Relaxed surfaces of W2C (P-31m)

Miller indices refer to the conventional cell with roughly a = 5.2 Å, c = 4.7 Å. A slab's termination, or an adsorbate's site, needn't be the most stable one. Unless it was free, the lattice is the bulk crystal's, which may come from another functional.

A (11-21) slab (24 C and 48 W atoms), relaxed in r2SCAN:
72
Lattice="7.0584 0 0 -2.5065 13.8925 0 0 0 23.8958" pbc="T T F"
C 7.048 0.008 7.594
C 0.336 3.655 8.311
C 2.307 5.972 8.293
C -0.903 10.524 8.253
C 1.037 12.898 8.272
W -1.095 12.68 8.431
W 3.223 1.049 8.592
W 5.333 3.63 8.571
W 0.157 5.791 8.559
W 1.979 7.991 8.557
W 4.102 10.479 8.568
W 0.61 1.577 8.663
W 3.117 13 8.656
W 2.344 3.954 8.795
W 4.383 6.082 8.758
W -0.642 8.478 8.751
W 1.096 10.857 8.761
C 3.843 2.701 9.635
C 2.584 9.623 9.641
W 0.186 3.769 10.618
W 2.117 6.094 10.62
W 4.021 8.438 10.644
W -1.061 10.729 10.574
W 0.876 13.039 10.576
W 5.267 1.497 10.671
C 0.331 1.657 10.718
C -0.914 8.602 10.74
C 2.978 13.267 10.711
C 4.236 6.322 10.751
W 2.428 1.967 11.032
W 4.293 4.203 11.03
W -0.724 6.508 11.005
W 1.177 8.901 11.015
W 3.065 11.157 11.013
W -1.986 13.45 10.95
C -0.576 12.282 11.923
C 0.686 5.323 11.973
W 0.189 1.745 12.863
W 2.096 4.155 12.946
W 4.104 6.448 12.882
W -1.067 8.704 12.881
W 0.835 11.097 12.891
W 2.876 13.402 12.866
C 2.932 11.282 13.145
C 2.286 2.055 13.178
W 4.409 2.215 13.225
C 4.19 4.338 13.185
C 1.025 9.002 13.156
W -0.766 4.566 13.32
W 1.172 6.876 13.321
W 3.148 9.167 13.251
W -2.006 11.511 13.276
W -0.075 13.836 13.278
C 5.832 1.011 14.261
C 4.584 7.981 14.255
W -0.985 6.747 15.135
W 0.752 9.126 15.145
W 2.785 11.523 15.137
W -2.234 13.651 15.101
W 2.007 2.135 15.232
W 4.052 4.605 15.24
W 4.343 0.082 15.325
W 6.452 2.663 15.304
W 3.067 7.125 15.328
W 5.19 9.613 15.339
W -0.046 11.814 15.337
W 1.205 4.924 15.465
C 2.281 0.057 15.585
C 6.132 4.707 15.624
C 1.014 7.08 15.643
C 4.861 11.632 15.603
C 2.627 3.704 16.302

A (11-21) slab with H2O added as an adsorbate (24 C, 2 H, 1 O and 48 W atoms), relaxed in r2SCAN with the first 37 atoms held:
75
Lattice="7.0584 0 0 -2.5065 13.8925 0 0 0 23.8958" pbc="T T F"
C 7.048 0.008 6.344
C 2.307 5.972 7.043
C -0.903 10.524 7.003
C 1.037 12.898 7.022
C 0.336 3.655 7.061
W -1.095 12.68 7.181
W 3.223 1.049 7.342
W 5.333 3.63 7.321
W 0.157 5.791 7.309
W 1.979 7.991 7.307
W 4.102 10.479 7.318
W 0.61 1.577 7.413
W 3.117 13 7.406
W 2.344 3.954 7.545
W 4.383 6.082 7.508
W -0.642 8.478 7.501
W 1.096 10.857 7.511
C 3.843 2.701 8.385
C 2.584 9.623 8.391
W -1.061 10.729 9.324
W 0.876 13.039 9.326
W 5.267 1.497 9.421
W 0.186 3.769 9.368
W 2.117 6.094 9.37
W 4.021 8.438 9.394
C 0.331 1.657 9.468
C 4.236 6.322 9.501
C -0.914 8.602 9.49
C 2.978 13.267 9.461
W -1.986 13.45 9.7
W 2.428 1.967 9.782
W 4.293 4.203 9.78
W -0.724 6.508 9.755
W 1.177 8.901 9.765
W 3.065 11.157 9.763
C 0.686 5.323 10.723
C -0.576 12.282 10.673
W 0.16 1.762 11.612
W 4.094 6.46 11.62
W -1.057 8.705 11.631
W 0.835 11.095 11.644
W 2.859 13.404 11.626
W 2.101 4.147 11.685
C 2.276 2.046 11.919
C 4.2 4.346 11.931
C 1.033 8.998 11.903
C 2.933 11.281 11.883
W 4.399 2.222 11.976
W 3.155 9.17 12.004
W -2.008 11.515 12.024
W -0.07 13.835 12.032
W -0.753 4.555 12.077
W 1.182 6.867 12.079
C 5.823 1.013 13.035
C 4.596 7.974 12.998
W -2.243 13.613 13.838
W -0.952 6.764 13.893
W 0.781 9.123 13.894
W 2.78 11.509 13.882
W 1.941 2.119 13.962
W 4.073 4.67 13.972
W 4.319 0.049 14.098
W 6.457 2.685 14.088
W 3.088 7.129 14.094
W 5.205 9.596 14.089
W -0.047 11.805 14.089
W 1.234 4.899 14.219
C 2.255 0.048 14.333
C 6.151 4.73 14.376
C 1.043 7.067 14.405
C 4.861 11.607 14.356
C 2.773 3.59 15.028
O 4.89 1.797 15.634
H 4.104 2.453 15.667
H 5.186 1.558 16.521

A (11-21) slab with H2O added as an adsorbate (24 C, 2 H, 1 O and 48 W atoms), relaxed in r2SCAN with the first 37 atoms held:
75
Lattice="7.0584 0 0 -2.5065 13.8925 0 0 0 23.8958" pbc="T T F"
C 7.048 0.008 6.344
C 2.307 5.972 7.043
C -0.903 10.524 7.003
C 1.037 12.898 7.022
C 0.336 3.655 7.061
W -1.095 12.68 7.181
W 3.223 1.049 7.342
W 5.333 3.63 7.321
W 0.157 5.791 7.309
W 1.979 7.991 7.307
W 4.102 10.479 7.318
W 0.61 1.577 7.413
W 3.117 13 7.406
W 2.344 3.954 7.545
W 4.383 6.082 7.508
W -0.642 8.478 7.501
W 1.096 10.857 7.511
C 3.843 2.701 8.385
C 2.584 9.623 8.391
W -1.061 10.729 9.324
W 0.876 13.039 9.326
W 5.267 1.497 9.421
W 0.186 3.769 9.368
W 2.117 6.094 9.37
W 4.021 8.438 9.394
C 0.331 1.657 9.468
C 4.236 6.322 9.501
C -0.914 8.602 9.49
C 2.978 13.267 9.461
W -1.986 13.45 9.7
W 2.428 1.967 9.782
W 4.293 4.203 9.78
W -0.724 6.508 9.755
W 1.177 8.901 9.765
W 3.065 11.157 9.763
C 0.686 5.323 10.723
C -0.576 12.282 10.673
W 0.19 1.748 11.604
W 4.106 6.45 11.628
W -1.066 8.701 11.631
W 0.835 11.098 11.645
W 2.877 13.407 11.616
W 2.097 4.156 11.7
C 2.283 2.055 11.927
C 4.196 4.34 11.929
C 1.026 9.004 11.906
C 2.931 11.287 11.892
W 4.417 2.224 11.995
W 3.148 9.169 11.998
W -2.008 11.509 12.02
W -0.075 13.84 12.021
W -0.762 4.551 12.083
W 1.174 6.876 12.069
C 5.848 1.026 13.009
C 4.579 7.986 13.004
W -2.229 13.646 13.849
W -0.992 6.753 13.882
W 0.755 9.123 13.894
W 2.798 11.514 13.888
W 1.99 2.144 13.984
W 4.029 4.628 13.978
W 4.348 0.072 14.06
W 3.061 7.137 14.081
W 5.194 9.617 14.085
W -0.04 11.815 14.084
W 6.405 2.627 14.156
W 1.196 4.933 14.205
C 2.288 0.066 14.333
C 6.12 4.71 14.34
C 4.873 11.635 14.349
C 1.008 7.076 14.393
C 2.633 3.702 15.058
O 6.16 2.644 16.409
H 5.331 3.109 16.595
H 6.009 1.72 16.653

A (11-21) slab with NH3 added as an adsorbate (24 C, 3 H, 1 N and 48 W atoms), relaxed in r2SCAN with the first 37 atoms held:
76
Lattice="7.0584 0 0 -2.5065 13.8925 0 0 0 23.8958" pbc="T T F"
C 7.048 0.008 6.344
C 2.307 5.972 7.043
C -0.903 10.524 7.003
C 1.037 12.898 7.022
C 0.336 3.655 7.061
W -1.095 12.68 7.181
W 3.223 1.049 7.342
W 5.333 3.63 7.321
W 0.157 5.791 7.309
W 1.979 7.991 7.307
W 4.102 10.479 7.318
W 0.61 1.577 7.413
W 3.117 13 7.406
W 2.344 3.954 7.545
W 4.383 6.082 7.508
W -0.642 8.478 7.501
W 1.096 10.857 7.511
C 3.843 2.701 8.385
C 2.584 9.623 8.391
W -1.061 10.729 9.324
W 0.876 13.039 9.326
W 5.267 1.497 9.421
W 0.186 3.769 9.368
W 2.117 6.094 9.37
W 4.021 8.438 9.394
C 0.331 1.657 9.468
C 4.236 6.322 9.501
C -0.914 8.602 9.49
C 2.978 13.267 9.461
W -1.986 13.45 9.7
W 2.428 1.967 9.782
W 4.293 4.203 9.78
W -0.724 6.508 9.755
W 1.177 8.901 9.765
W 3.065 11.157 9.763
C 0.686 5.323 10.723
C -0.576 12.282 10.673
W 0.189 1.751 11.605
W 4.106 6.449 11.631
W -1.066 8.698 11.632
W 0.835 11.098 11.647
W 2.877 13.408 11.617
W 2.095 4.155 11.703
C 2.279 2.054 11.922
C 4.192 4.34 11.931
C 1.026 9.005 11.905
C 2.932 11.287 11.893
W 4.414 2.226 12.001
W 3.147 9.169 11.999
W -2.008 11.51 12.02
W -0.071 13.839 12.021
W -0.767 4.554 12.075
W 1.176 6.878 12.065
C 5.851 1.028 13.007
C 4.578 7.986 13.007
W -2.221 13.644 13.838
W -0.997 6.746 13.88
W 0.754 9.122 13.894
W 2.801 11.515 13.887
W 2.002 2.145 13.978
W 4.027 4.612 13.981
W 4.351 0.081 14.064
W 3.06 7.133 14.079
W 5.196 9.617 14.085
W -0.036 11.814 14.086
W 6.399 2.61 14.179
W 1.196 4.941 14.196
C 2.292 0.066 14.335
C 6.121 4.701 14.336
C 4.877 11.635 14.348
C 1.004 7.079 14.39
C 2.598 3.714 15.072
N 6.358 2.64 16.432
H 6.464 1.699 16.794
H 5.466 3.006 16.753
H 0.044 3.214 16.818
